Relaxed structures from a DFT study of an adlayer of atomic I on Al-terminated NiAl(100)

They can include metastable forms and reference structures, such as a clean host or a free molecule. Learned potentials proposed many of the starting structures, and made any amorphous part.

A slab (Al48I4Ni36), relaxed in rev-vdW-DF2 with the first 48 atoms held:
88
Lattice="10.3862 0 0 -3.9947 9.5872 0 0 0 25" pbc="T T F"
Al 1.997 0.4 6
Al 5.992 1.198 6
Al -0.399 1.997 6
Al 3.595 2.796 6
Al 7.59 3.595 6
Al 1.198 4.394 6
Al 5.193 5.193 6
Al -1.198 5.992 6
Al 2.796 6.791 6
Al 6.791 7.59 6
Al 0.399 8.389 6
Al 4.394 9.188 6
Ni 0 0 7.44
Ni 3.995 0.799 7.44
Ni 7.989 1.598 7.44
Ni 1.598 2.397 7.44
Ni 5.593 3.196 7.44
Ni -0.799 3.995 7.44
Ni 3.196 4.794 7.44
Ni 7.19 5.593 7.44
Ni 0.799 6.392 7.44
Ni 4.794 7.19 7.44
Ni -1.598 7.989 7.44
Ni 2.397 8.788 7.44
Al 1.997 0.4 8.881
Al 5.992 1.198 8.881
Al -0.399 1.997 8.881
Al 3.595 2.796 8.881
Al 7.59 3.595 8.881
Al 1.198 4.394 8.881
Al 5.193 5.193 8.881
Al -1.198 5.992 8.881
Al 2.796 6.791 8.881
Al 6.791 7.59 8.881
Al 0.399 8.389 8.881
Al 4.394 9.188 8.881
Ni 0 0 10.321
Ni 3.995 0.799 10.321
Ni 7.989 1.598 10.321
Ni 1.598 2.397 10.321
Ni 5.593 3.196 10.321
Ni -0.799 3.995 10.321
Ni 3.196 4.794 10.321
Ni 7.19 5.593 10.321
Ni 0.799 6.392 10.321
Ni 4.794 7.19 10.321
Ni -1.598 7.989 10.321
Ni 2.397 8.788 10.321
Al 6.009 1.168 11.75
Al 3.603 2.806 11.738
Al 7.629 3.598 11.749
Al 1.16 4.391 11.749
Al 5.186 5.183 11.738
Al 2.779 6.822 11.75
Al 2.002 0.426 11.752
Al -0.382 2.001 11.768
Al -1.216 5.988 11.767
Al 6.786 7.563 11.752
Al 0.404 8.397 11.762
Al 4.389 9.179 11.762
Ni 5.696 3.146 13.148
Ni 3.092 4.843 13.148
Ni 4.013 0.812 13.228
Ni 8.008 1.582 13.24
Ni 0.779 6.407 13.24
Ni 4.776 7.177 13.228
Ni -1.612 8.04 13.211
Ni 6.405 9.536 13.211
Ni 1.642 2.454 13.305
Ni -0.799 3.995 13.333
Ni 7.146 5.536 13.305
Ni 2.397 8.789 13.413
Al 3.672 2.862 14.503
Al 5.116 5.128 14.503
Al 2.011 0.433 14.601
Al 6.001 1.231 14.615
Al -0.363 1.957 14.557
Al 7.6 3.563 14.637
Al 1.189 4.427 14.637
Al -1.235 6.033 14.558
Al 2.788 6.759 14.615
Al 6.777 7.556 14.601
Al 0.355 8.399 14.621
Al 4.438 9.178 14.621
I 6.756 2.433 17.04
I 2.036 5.561 17.04
I 5.545 8.355 17.032
I -0.751 9.222 17.032

A slab (Al48I4Ni36), relaxed in rev-vdW-DF2 with the first 48 atoms held:
88
Lattice="10.3862 0 0 -3.9947 9.5872 0 0 0 25" pbc="T T F"
Al 1.997 0.4 6
Al 5.992 1.198 6
Al -0.399 1.997 6
Al 3.595 2.796 6
Al 7.59 3.595 6
Al 1.198 4.394 6
Al 5.193 5.193 6
Al -1.198 5.992 6
Al 2.796 6.791 6
Al 6.791 7.59 6
Al 0.399 8.389 6
Al 4.394 9.188 6
Ni 0 0 7.44
Ni 3.995 0.799 7.44
Ni 7.989 1.598 7.44
Ni 1.598 2.397 7.44
Ni 5.593 3.196 7.44
Ni -0.799 3.995 7.44
Ni 3.196 4.794 7.44
Ni 7.19 5.593 7.44
Ni 0.799 6.392 7.44
Ni 4.794 7.19 7.44
Ni -1.598 7.989 7.44
Ni 2.397 8.788 7.44
Al 1.997 0.4 8.881
Al 5.992 1.198 8.881
Al -0.399 1.997 8.881
Al 3.595 2.796 8.881
Al 7.59 3.595 8.881
Al 1.198 4.394 8.881
Al 5.193 5.193 8.881
Al -1.198 5.992 8.881
Al 2.796 6.791 8.881
Al 6.791 7.59 8.881
Al 0.399 8.389 8.881
Al 4.394 9.188 8.881
Ni 0 0 10.321
Ni 3.995 0.799 10.321
Ni 7.989 1.598 10.321
Ni 1.598 2.397 10.321
Ni 5.593 3.196 10.321
Ni -0.799 3.995 10.321
Ni 3.196 4.794 10.321
Ni 7.19 5.593 10.321
Ni 0.799 6.392 10.321
Ni 4.794 7.19 10.321
Ni -1.598 7.989 10.321
Ni 2.397 8.788 10.321
Al 2.018 0.4 11.74
Al -0.396 1.992 11.74
Al 3.6 2.798 11.727
Al 7.596 3.605 11.742
Al 1.17 4.41 11.744
Al 5.161 5.197 11.743
Al 6.016 1.183 11.752
Al -1.212 5.992 11.769
Al 2.776 6.805 11.778
Al 6.797 7.582 11.753
Al 0.422 8.367 11.774
Al 4.391 9.191 11.762
Ni 4.048 0.771 13.206
Ni 1.589 2.421 13.201
Ni 5.639 3.187 13.168
Ni -0.805 3.963 13.228
Ni 3.085 4.776 13.215
Ni 4.801 7.228 13.199
Ni -1.574 8.011 13.234
Ni -3.947 9.582 13.239
Ni 8.013 1.616 13.261
Ni 7.091 5.574 13.284
Ni 0.757 6.38 13.352
Ni 2.426 8.81 13.388
Al 3.621 2.791 14.482
Al 5.085 5.171 14.534
Al 2.051 0.432 14.573
Al 6.003 1.25 14.61
Al -0.364 1.987 14.593
Al 7.58 3.605 14.61
Al 1.157 4.371 14.633
Al -1.277 5.975 14.559
Al 2.816 6.767 14.586
Al 6.79 7.587 14.601
Al 4.451 9.2 14.621
Al 0.398 8.394 14.655
I 6.677 2.448 17.025
I 0.483 3.178 17.033
I 5.516 8.354 17.035
I -0.762 9.214 17.035

A slab (Al48I4Ni36), relaxed in rev-vdW-DF2 with the first 48 atoms held:
88
Lattice="10.3862 0 0 -3.9947 9.5872 0 0 0 25" pbc="T T F"
Al 1.997 0.4 6
Al 5.992 1.198 6
Al -0.399 1.997 6
Al 3.595 2.796 6
Al 7.59 3.595 6
Al 1.198 4.394 6
Al 5.193 5.193 6
Al -1.198 5.992 6
Al 2.796 6.791 6
Al 6.791 7.59 6
Al 0.399 8.389 6
Al 4.394 9.188 6
Ni 0 0 7.44
Ni 3.995 0.799 7.44
Ni 7.989 1.598 7.44
Ni 1.598 2.397 7.44
Ni 5.593 3.196 7.44
Ni -0.799 3.995 7.44
Ni 3.196 4.794 7.44
Ni 7.19 5.593 7.44
Ni 0.799 6.392 7.44
Ni 4.794 7.19 7.44
Ni -1.598 7.989 7.44
Ni 2.397 8.788 7.44
Al 1.997 0.4 8.881
Al 5.992 1.198 8.881
Al -0.399 1.997 8.881
Al 3.595 2.796 8.881
Al 7.59 3.595 8.881
Al 1.198 4.394 8.881
Al 5.193 5.193 8.881
Al -1.198 5.992 8.881
Al 2.796 6.791 8.881
Al 6.791 7.59 8.881
Al 0.399 8.389 8.881
Al 4.394 9.188 8.881
Ni 0 0 10.321
Ni 3.995 0.799 10.321
Ni 7.989 1.598 10.321
Ni 1.598 2.397 10.321
Ni 5.593 3.196 10.321
Ni -0.799 3.995 10.321
Ni 3.196 4.794 10.321
Ni 7.19 5.593 10.321
Ni 0.799 6.392 10.321
Ni 4.794 7.19 10.321
Ni -1.598 7.989 10.321
Ni 2.397 8.788 10.321
Al 1.96 0.412 11.735
Al 6.013 1.196 11.746
Al 3.586 2.814 11.746
Al 7.615 3.566 11.735
Al 5.156 5.205 11.735
Al -1.178 5.99 11.746
Al 6.781 7.608 11.746
Al 0.424 8.359 11.735
Al -0.407 1.986 11.781
Al 1.207 4.407 11.784
Al 2.789 6.78 11.781
Al 4.402 9.2 11.785
Ni 3.964 0.751 13.107
Ni 5.625 3.243 13.143
Ni 7.158 5.546 13.107
Ni -1.567 8.038 13.143
Ni 1.576 2.411 13.257
Ni -0.777 3.98 13.257
Ni 4.771 7.203 13.257
Ni 2.417 8.772 13.257
Ni 10.373 0.016 13.383
Ni 8.009 1.591 13.383
Ni 3.182 4.809 13.383
Ni 0.818 6.385 13.383
Al 5.92 1.228 14.516
Al 3.651 2.741 14.515
Al -1.271 6.022 14.516
Al 6.846 7.535 14.516
Al 2.037 0.4 14.585
Al 7.575 3.632 14.585
Al 5.233 5.192 14.585
Al 0.383 8.425 14.585
Al -0.383 2.021 14.681
Al 1.187 4.376 14.678
Al 2.812 6.815 14.682
Al 4.382 9.169 14.677
I 6.405 4.415 16.995
I -0.785 9.208 16.995
I 0.409 3.209 17.095
I 3.603 8.002 17.096

A slab (Al48I5Ni36), relaxed in rev-vdW-DF2 with the first 48 atoms held:
89
Lattice="10.3862 0 0 -3.9947 9.5872 0 0 0 25" pbc="T T F"
Al 1.997 0.4 6
Al 5.992 1.198 6
Al -0.399 1.997 6
Al 3.595 2.796 6
Al 7.59 3.595 6
Al 1.198 4.394 6
Al 5.193 5.193 6
Al -1.198 5.992 6
Al 2.796 6.791 6
Al 6.791 7.59 6
Al 0.399 8.389 6
Al 4.394 9.188 6
Ni 0 0 7.44
Ni 3.995 0.799 7.44
Ni 7.989 1.598 7.44
Ni 1.598 2.397 7.44
Ni 5.593 3.196 7.44
Ni -0.799 3.995 7.44
Ni 3.196 4.794 7.44
Ni 7.19 5.593 7.44
Ni 0.799 6.392 7.44
Ni 4.794 7.19 7.44
Ni -1.598 7.989 7.44
Ni 2.397 8.788 7.44
Al 1.997 0.4 8.881
Al 5.992 1.198 8.881
Al -0.399 1.997 8.881
Al 3.595 2.796 8.881
Al 7.59 3.595 8.881
Al 1.198 4.394 8.881
Al 5.193 5.193 8.881
Al -1.198 5.992 8.881
Al 2.796 6.791 8.881
Al 6.791 7.59 8.881
Al 0.399 8.389 8.881
Al 4.394 9.188 8.881
Ni 0 0 10.321
Ni 3.995 0.799 10.321
Ni 7.989 1.598 10.321
Ni 1.598 2.397 10.321
Ni 5.593 3.196 10.321
Ni -0.799 3.995 10.321
Ni 3.196 4.794 10.321
Ni 7.19 5.593 10.321
Ni 0.799 6.392 10.321
Ni 4.794 7.19 10.321
Ni -1.598 7.989 10.321
Ni 2.397 8.788 10.321
Al 2.021 0.383 11.714
Al -0.417 2.03 11.724
Al 3.619 2.781 11.714
Al 1.162 4.398 11.724
Al 2.791 6.799 11.747
Al 4.385 9.19 11.747
Al 6.002 1.188 11.761
Al 7.577 3.618 11.779
Al 5.216 5.194 11.756
Al -1.225 5.995 11.779
Al 6.799 7.568 11.756
Al 0.413 8.384 11.761
Ni 0.026 0.019 13.128
Ni 1.649 2.363 13.116
Ni 3.188 4.762 13.128
Ni 4.017 0.784 13.231
Ni 7.964 1.624 13.235
Ni 0.765 6.404 13.235
Ni 4.8 7.186 13.209
Ni 5.589 3.178 13.27
Ni -0.902 4.063 13.329
Ni -1.583 7.999 13.27
Ni 7.173 5.604 13.448
Ni 2.416 8.775 13.37
Al 1.994 0.43 14.549
Al -0.365 2.018 14.459
Al 3.566 2.788 14.549
Al 1.193 4.354 14.459
Al 5.996 1.196 14.635
Al 5.113 5.184 14.598
Al 2.793 6.725 14.561
Al 6.768 7.667 14.598
Al 0.403 8.387 14.635
Al 4.453 9.216 14.561
Al 7.552 3.566 14.681
Al -1.186 6.039 14.681
I 2.673 1.68 16.958
I 3.656 5.693 16.983
I 5.739 8.815 16.982
I 6.835 2.405 17.078
I -0.391 7.146 17.078

A slab (Al48I5Ni36), relaxed in rev-vdW-DF2 with the first 48 atoms held:
89
Lattice="10.3862 0 0 -3.9947 9.5872 0 0 0 25" pbc="T T F"
Al 1.997 0.4 6
Al 5.992 1.198 6
Al -0.399 1.997 6
Al 3.595 2.796 6
Al 7.59 3.595 6
Al 1.198 4.394 6
Al 5.193 5.193 6
Al -1.198 5.992 6
Al 2.796 6.791 6
Al 6.791 7.59 6
Al 0.399 8.389 6
Al 4.394 9.188 6
Ni 0 0 7.44
Ni 3.995 0.799 7.44
Ni 7.989 1.598 7.44
Ni 1.598 2.397 7.44
Ni 5.593 3.196 7.44
Ni -0.799 3.995 7.44
Ni 3.196 4.794 7.44
Ni 7.19 5.593 7.44
Ni 0.799 6.392 7.44
Ni 4.794 7.19 7.44
Ni -1.598 7.989 7.44
Ni 2.397 8.788 7.44
Al 1.997 0.4 8.881
Al 5.992 1.198 8.881
Al -0.399 1.997 8.881
Al 3.595 2.796 8.881
Al 7.59 3.595 8.881
Al 1.198 4.394 8.881
Al 5.193 5.193 8.881
Al -1.198 5.992 8.881
Al 2.796 6.791 8.881
Al 6.791 7.59 8.881
Al 0.399 8.389 8.881
Al 4.394 9.188 8.881
Ni 0 0 10.321
Ni 3.995 0.799 10.321
Ni 7.989 1.598 10.321
Ni 1.598 2.397 10.321
Ni 5.593 3.196 10.321
Ni -0.799 3.995 10.321
Ni 3.196 4.794 10.321
Ni 7.19 5.593 10.321
Ni 0.799 6.392 10.321
Ni 4.794 7.19 10.321
Ni -1.598 7.989 10.321
Ni 2.397 8.788 10.321
Al 5.993 1.195 11.735
Al -0.37 1.99 11.734
Al 3.592 2.796 11.735
Al 7.59 3.599 11.735
Al 1.18 4.391 11.738
Al 5.196 5.195 11.735
Al 2.779 6.815 11.734
Al 4.399 9.169 11.738
Al 2.01 0.409 11.763
Al -1.226 5.993 11.755
Al 6.803 7.565 11.755
Al 0.403 8.404 11.763
Ni 8.007 1.571 13.148
Ni 3.164 4.8 13.148
Ni 4.008 0.82 13.247
Ni 5.601 3.208 13.191
Ni -0.816 3.995 13.205
Ni 0.729 6.398 13.21
Ni 4.8 7.174 13.205
Ni -3.962 9.525 13.211
Ni 1.658 2.437 13.331
Ni -1.589 8.003 13.282
Ni 2.41 8.859 13.331
Ni 7.163 5.551 13.367
Al -0.384 1.967 14.484
Al 2.762 6.793 14.483
Al 2.01 0.419 14.621
Al 6.023 1.259 14.586
Al 3.639 2.849 14.585
Al 7.609 3.533 14.569
Al 1.167 4.432 14.58
Al 5.128 5.187 14.57
Al -1.213 5.975 14.622
Al 6.781 7.57 14.623
Al 0.412 8.408 14.622
Al 4.441 9.173 14.579
I 7.205 2.221 16.983
I 4.069 4.306 16.982
I -0.029 5.144 17.02
I 5.556 8.342 17.02
I -0.72 9.307 17.042

A slab (Al48I5Ni36), relaxed in rev-vdW-DF2 with the first 48 atoms held:
89
Lattice="10.3862 0 0 -3.9947 9.5872 0 0 0 25" pbc="T T F"
Al 1.997 0.4 6
Al 5.992 1.198 6
Al -0.399 1.997 6
Al 3.595 2.796 6
Al 7.59 3.595 6
Al 1.198 4.394 6
Al 5.193 5.193 6
Al -1.198 5.992 6
Al 2.796 6.791 6
Al 6.791 7.59 6
Al 0.399 8.389 6
Al 4.394 9.188 6
Ni 0 0 7.44
Ni 3.995 0.799 7.44
Ni 7.989 1.598 7.44
Ni 1.598 2.397 7.44
Ni 5.593 3.196 7.44
Ni -0.799 3.995 7.44
Ni 3.196 4.794 7.44
Ni 7.19 5.593 7.44
Ni 0.799 6.392 7.44
Ni 4.794 7.19 7.44
Ni -1.598 7.989 7.44
Ni 2.397 8.788 7.44
Al 1.997 0.4 8.881
Al 5.992 1.198 8.881
Al -0.399 1.997 8.881
Al 3.595 2.796 8.881
Al 7.59 3.595 8.881
Al 1.198 4.394 8.881
Al 5.193 5.193 8.881
Al -1.198 5.992 8.881
Al 2.796 6.791 8.881
Al 6.791 7.59 8.881
Al 0.399 8.389 8.881
Al 4.394 9.188 8.881
Ni 0 0 10.321
Ni 3.995 0.799 10.321
Ni 7.989 1.598 10.321
Ni 1.598 2.397 10.321
Ni 5.593 3.196 10.321
Ni -0.799 3.995 10.321
Ni 3.196 4.794 10.321
Ni 7.19 5.593 10.321
Ni 0.799 6.392 10.321
Ni 4.794 7.19 10.321
Ni -1.598 7.989 10.321
Ni 2.397 8.788 10.321
Al 1.985 0.414 11.738
Al 6.007 1.18 11.742
Al -0.392 1.993 11.746
Al 3.597 2.807 11.748
Al 7.602 3.594 11.714
Al -1.188 6.001 11.729
Al 0.416 8.363 11.743
Al 1.21 4.404 11.758
Al 5.156 5.203 11.754
Al 2.794 6.782 11.786
Al 6.759 7.61 11.752
Al 4.4 9.173 11.785
Ni 7.15 5.577 13.116
Ni -1.6 8.043 13.146
Ni 4.013 0.753 13.173
Ni 8.004 1.605 13.217
Ni 1.584 2.416 13.219
Ni 5.649 3.196 13.178
Ni -0.779 3.997 13.201
Ni -0.005 0.048 13.346
Ni 3.163 4.815 13.331
Ni 0.823 6.361 13.33
Ni 2.406 8.757 13.288
Ni 4.723 7.175 13.367
Al 3.637 2.766 14.51
Al 7.603 3.642 14.546
Al -1.256 6.023 14.486
Al 6.81 7.567 14.517
Al 2.035 0.417 14.581
Al 5.987 1.211 14.574
Al -0.408 2.038 14.611
Al 5.216 5.153 14.6
Al 0.358 8.382 14.591
Al 1.177 4.359 14.655
Al 4.39 9.214 14.655
Al 2.766 6.78 14.759
I 7.247 0.629 16.996
I 0.327 3.109 17.021
I 6.493 4.566 16.965
I -0.883 9.167 16.988
I 2.687 6.402 17.332

A slab (Al48I5Ni36), relaxed in rev-vdW-DF2 with the first 48 atoms held:
89
Lattice="10.3862 0 0 -3.9947 9.5872 0 0 0 25" pbc="T T F"
Al 1.997 0.4 6
Al 5.992 1.198 6
Al -0.399 1.997 6
Al 3.595 2.796 6
Al 7.59 3.595 6
Al 1.198 4.394 6
Al 5.193 5.193 6
Al -1.198 5.992 6
Al 2.796 6.791 6
Al 6.791 7.59 6
Al 0.399 8.389 6
Al 4.394 9.188 6
Ni 0 0 7.44
Ni 3.995 0.799 7.44
Ni 7.989 1.598 7.44
Ni 1.598 2.397 7.44
Ni 5.593 3.196 7.44
Ni -0.799 3.995 7.44
Ni 3.196 4.794 7.44
Ni 7.19 5.593 7.44
Ni 0.799 6.392 7.44
Ni 4.794 7.19 7.44
Ni -1.598 7.989 7.44
Ni 2.397 8.788 7.44
Al 1.997 0.4 8.881
Al 5.992 1.198 8.881
Al -0.399 1.997 8.881
Al 3.595 2.796 8.881
Al 7.59 3.595 8.881
Al 1.198 4.394 8.881
Al 5.193 5.193 8.881
Al -1.198 5.992 8.881
Al 2.796 6.791 8.881
Al 6.791 7.59 8.881
Al 0.399 8.389 8.881
Al 4.394 9.188 8.881
Ni 0 0 10.321
Ni 3.995 0.799 10.321
Ni 7.989 1.598 10.321
Ni 1.598 2.397 10.321
Ni 5.593 3.196 10.321
Ni -0.799 3.995 10.321
Ni 3.196 4.794 10.321
Ni 7.19 5.593 10.321
Ni 0.799 6.392 10.321
Ni 4.794 7.19 10.321
Ni -1.598 7.989 10.321
Ni 2.397 8.788 10.321
Al 2.004 0.401 11.726
Al 5.986 1.196 11.726
Al -0.4 2.005 11.743
Al 3.574 2.792 11.742
Al 7.595 3.6 11.74
Al 5.178 5.22 11.748
Al -1.183 5.966 11.748
Al 6.786 7.585 11.74
Al 0.421 8.393 11.742
Al 4.395 9.18 11.744
Al 1.186 4.397 11.763
Al 2.809 6.788 11.763
Ni 5.552 3.222 13.141
Ni -1.558 7.962 13.142
Ni 8.012 1.613 13.198
Ni 1.576 2.416 13.209
Ni 7.191 5.593 13.197
Ni 2.419 8.768 13.21
Ni 6.368 9.572 13.199
Ni 3.994 0.799 13.298
Ni 3.17 4.796 13.27
Ni 0.824 6.39 13.271
Ni -0.806 3.961 13.376
Ni 4.801 7.225 13.378
Al 1.981 0.371 14.477
Al 6.008 1.227 14.477
Al -0.39 1.943 14.604
Al 3.57 2.793 14.589
Al 7.537 3.591 14.562
Al 1.191 4.381 14.641
Al 5.205 5.17 14.581
Al -1.21 6.015 14.583
Al 2.803 6.803 14.642
Al 6.844 7.594 14.563
Al 0.424 8.393 14.588
Al 4.384 9.243 14.605
I 9.185 0.802 17.02
I 2.275 3.476 17.038
I 6.315 3.908 16.982
I -2.326 7.276 16.985
I 1.714 7.711 17.038

A slab (Al48I6Ni36), relaxed in rev-vdW-DF2 with the first 48 atoms held:
90
Lattice="10.3862 0 0 -3.9947 9.5872 0 0 0 25" pbc="T T F"
Al 1.997 0.4 6
Al 5.992 1.198 6
Al -0.399 1.997 6
Al 3.595 2.796 6
Al 7.59 3.595 6
Al 1.198 4.394 6
Al 5.193 5.193 6
Al -1.198 5.992 6
Al 2.796 6.791 6
Al 6.791 7.59 6
Al 0.399 8.389 6
Al 4.394 9.188 6
Ni 0 0 7.44
Ni 3.995 0.799 7.44
Ni 7.989 1.598 7.44
Ni 1.598 2.397 7.44
Ni 5.593 3.196 7.44
Ni -0.799 3.995 7.44
Ni 3.196 4.794 7.44
Ni 7.19 5.593 7.44
Ni 0.799 6.392 7.44
Ni 4.794 7.19 7.44
Ni -1.598 7.989 7.44
Ni 2.397 8.788 7.44
Al 1.997 0.4 8.881
Al 5.992 1.198 8.881
Al -0.399 1.997 8.881
Al 3.595 2.796 8.881
Al 7.59 3.595 8.881
Al 1.198 4.394 8.881
Al 5.193 5.193 8.881
Al -1.198 5.992 8.881
Al 2.796 6.791 8.881
Al 6.791 7.59 8.881
Al 0.399 8.389 8.881
Al 4.394 9.188 8.881
Ni 0 0 10.321
Ni 3.995 0.799 10.321
Ni 7.989 1.598 10.321
Ni 1.598 2.397 10.321
Ni 5.593 3.196 10.321
Ni -0.799 3.995 10.321
Ni 3.196 4.794 10.321
Ni 7.19 5.593 10.321
Ni 0.799 6.392 10.321
Ni 4.794 7.19 10.321
Ni -1.598 7.989 10.321
Ni 2.397 8.788 10.321
Al 5.971 1.205 11.71
Al 7.589 3.608 11.749
Al 1.2 4.381 11.75
Al 2.817 6.785 11.71
Al 0.385 8.406 11.71
Al 4.408 9.171 11.71
Al 1.971 0.415 11.753
Al -0.387 2.001 11.75
Al 3.57 2.814 11.753
Al 5.218 5.175 11.752
Al -1.211 5.988 11.75
Al 6.817 7.574 11.753
Ni 7.97 1.569 13.137
Ni 0.819 6.421 13.137
Ni 2.396 8.788 13.134
Ni 3.948 0.831 13.157
Ni 5.572 3.172 13.237
Ni -0.799 3.994 13.212
Ni 3.217 4.817 13.237
Ni 4.84 7.159 13.157
Ni -1.585 8.014 13.237
Ni 6.378 9.561 13.237
Ni 1.568 2.413 13.405
Ni 7.222 5.576 13.405
Al 5.976 1.163 14.514
Al 2.813 6.827 14.513
Al 0.426 8.418 14.514
Al 4.367 9.159 14.512
Al 1.984 0.39 14.615
Al -0.471 1.975 14.584
Al 3.597 2.813 14.615
Al 7.596 3.522 14.581
Al 1.194 4.467 14.581
Al 5.193 5.178 14.613
Al -1.126 6.014 14.584
Al 6.803 7.598 14.614
I 4.891 0.2 16.894
I 3.892 7.795 16.893
I 8.543 2.436 16.983
I 4.399 3.999 17.019
I 0.248 5.551 16.983
I -2.797 8.786 17.019

A slab (Al48I6Ni36), relaxed in rev-vdW-DF2 with the first 48 atoms held:
90
Lattice="10.3862 0 0 -3.9947 9.5872 0 0 0 25" pbc="T T F"
Al 1.997 0.4 6
Al 5.992 1.198 6
Al -0.399 1.997 6
Al 3.595 2.796 6
Al 7.59 3.595 6
Al 1.198 4.394 6
Al 5.193 5.193 6
Al -1.198 5.992 6
Al 2.796 6.791 6
Al 6.791 7.59 6
Al 0.399 8.389 6
Al 4.394 9.188 6
Ni 0 0 7.44
Ni 3.995 0.799 7.44
Ni 7.989 1.598 7.44
Ni 1.598 2.397 7.44
Ni 5.593 3.196 7.44
Ni -0.799 3.995 7.44
Ni 3.196 4.794 7.44
Ni 7.19 5.593 7.44
Ni 0.799 6.392 7.44
Ni 4.794 7.19 7.44
Ni -1.598 7.989 7.44
Ni 2.397 8.788 7.44
Al 1.997 0.4 8.881
Al 5.992 1.198 8.881
Al -0.399 1.997 8.881
Al 3.595 2.796 8.881
Al 7.59 3.595 8.881
Al 1.198 4.394 8.881
Al 5.193 5.193 8.881
Al -1.198 5.992 8.881
Al 2.796 6.791 8.881
Al 6.791 7.59 8.881
Al 0.399 8.389 8.881
Al 4.394 9.188 8.881
Ni 0 0 10.321
Ni 3.995 0.799 10.321
Ni 7.989 1.598 10.321
Ni 1.598 2.397 10.321
Ni 5.593 3.196 10.321
Ni -0.799 3.995 10.321
Ni 3.196 4.794 10.321
Ni 7.19 5.593 10.321
Ni 0.799 6.392 10.321
Ni 4.794 7.19 10.321
Ni -1.598 7.989 10.321
Ni 2.397 8.788 10.321
Al 1.994 0.415 11.722
Al 6.002 1.196 11.687
Al -0.396 2.008 11.737
Al 3.565 2.816 11.741
Al 7.585 3.605 11.726
Al -1.198 5.987 11.745
Al 6.783 7.586 11.75
Al 0.422 8.367 11.716
Al 4.42 9.172 11.74
Al 1.195 4.401 11.775
Al 5.16 5.213 11.764
Al 2.813 6.758 11.774
Ni 4.004 0.784 13.134
Ni 5.559 3.201 13.13
Ni 2.443 8.763 13.141
Ni 0.022 0.016 13.215
Ni 8.015 1.602 13.173
Ni 1.567 2.421 13.243
Ni 7.165 5.594 13.201
Ni -1.562 8.012 13.169
Ni -0.83 3.997 13.28
Ni 0.803 6.37 13.264
Ni 3.14 4.779 13.406
Ni 4.801 7.188 13.39
Al 6.001 1.194 14.411
Al 2.03 0.407 14.542
Al 7.547 3.58 14.544
Al 0.441 8.407 14.526
Al -0.417 1.985 14.596
Al 3.603 2.734 14.571
Al 5.199 5.134 14.62
Al -1.233 6.025 14.582
Al 2.782 6.829 14.648
Al 6.836 7.611 14.576
Al 4.402 9.229 14.58
Al 1.133 4.386 14.706
I 2.988 1.399 16.937
I 9.156 0.759 16.979
I 6.311 3.845 16.973
I -2.381 7.171 16.974
I 1.727 8.031 16.962
I 0.627 4.385 17.262

A slab (Al48I6Ni36), relaxed in rev-vdW-DF2 with the first 48 atoms held:
90
Lattice="10.3862 0 0 -3.9947 9.5872 0 0 0 25" pbc="T T F"
Al 1.997 0.4 6
Al 5.992 1.198 6
Al -0.399 1.997 6
Al 3.595 2.796 6
Al 7.59 3.595 6
Al 1.198 4.394 6
Al 5.193 5.193 6
Al -1.198 5.992 6
Al 2.796 6.791 6
Al 6.791 7.59 6
Al 0.399 8.389 6
Al 4.394 9.188 6
Ni 0 0 7.44
Ni 3.995 0.799 7.44
Ni 7.989 1.598 7.44
Ni 1.598 2.397 7.44
Ni 5.593 3.196 7.44
Ni -0.799 3.995 7.44
Ni 3.196 4.794 7.44
Ni 7.19 5.593 7.44
Ni 0.799 6.392 7.44
Ni 4.794 7.19 7.44
Ni -1.598 7.989 7.44
Ni 2.397 8.788 7.44
Al 1.997 0.4 8.881
Al 5.992 1.198 8.881
Al -0.399 1.997 8.881
Al 3.595 2.796 8.881
Al 7.59 3.595 8.881
Al 1.198 4.394 8.881
Al 5.193 5.193 8.881
Al -1.198 5.992 8.881
Al 2.796 6.791 8.881
Al 6.791 7.59 8.881
Al 0.399 8.389 8.881
Al 4.394 9.188 8.881
Ni 0 0 10.321
Ni 3.995 0.799 10.321
Ni 7.989 1.598 10.321
Ni 1.598 2.397 10.321
Ni 5.593 3.196 10.321
Ni -0.799 3.995 10.321
Ni 3.196 4.794 10.321
Ni 7.19 5.593 10.321
Ni 0.799 6.392 10.321
Ni 4.794 7.19 10.321
Ni -1.598 7.989 10.321
Ni 2.397 8.788 10.321
Al 2.001 0.397 11.734
Al 6.01 1.207 11.711
Al -0.382 1.989 11.726
Al 3.594 2.806 11.729
Al 7.566 3.606 11.722
Al 1.194 4.398 11.737
Al -1.227 6.001 11.736
Al 0.409 8.375 11.724
Al 4.431 9.167 11.745
Al 5.172 5.199 11.766
Al 2.804 6.785 11.76
Al 6.777 7.594 11.777
Ni 4.036 0.797 13.147
Ni 8.026 1.613 13.129
Ni 1.614 2.396 13.181
Ni 5.559 3.192 13.23
Ni -0.842 3.997 13.164
Ni 0.754 6.378 13.222
Ni -1.586 8.003 13.217
Ni 2.427 8.799 13.174
Ni 0.073 0.022 13.331
Ni 3.178 4.789 13.287
Ni 7.132 5.594 13.26
Ni 4.796 7.125 13.348
Al 6.028 1.194 14.517
Al 7.568 3.558 14.54
Al 0.438 8.4 14.543
Al 4.419 9.209 14.513
Al 2.071 0.414 14.572
Al -0.383 2.046 14.555
Al 3.583 2.756 14.574
Al 1.167 4.389 14.554
Al -1.242 5.985 14.572
Al 2.759 6.806 14.603
Al 6.806 7.597 14.637
Al 5.162 5.137 14.701
I 7.043 1.925 16.932
I 3.045 1.24 16.953
I 0.232 3.631 16.968
I -2.313 6.902 16.991
I 1.648 7.648 16.96
I 4.672 5.036 17.261
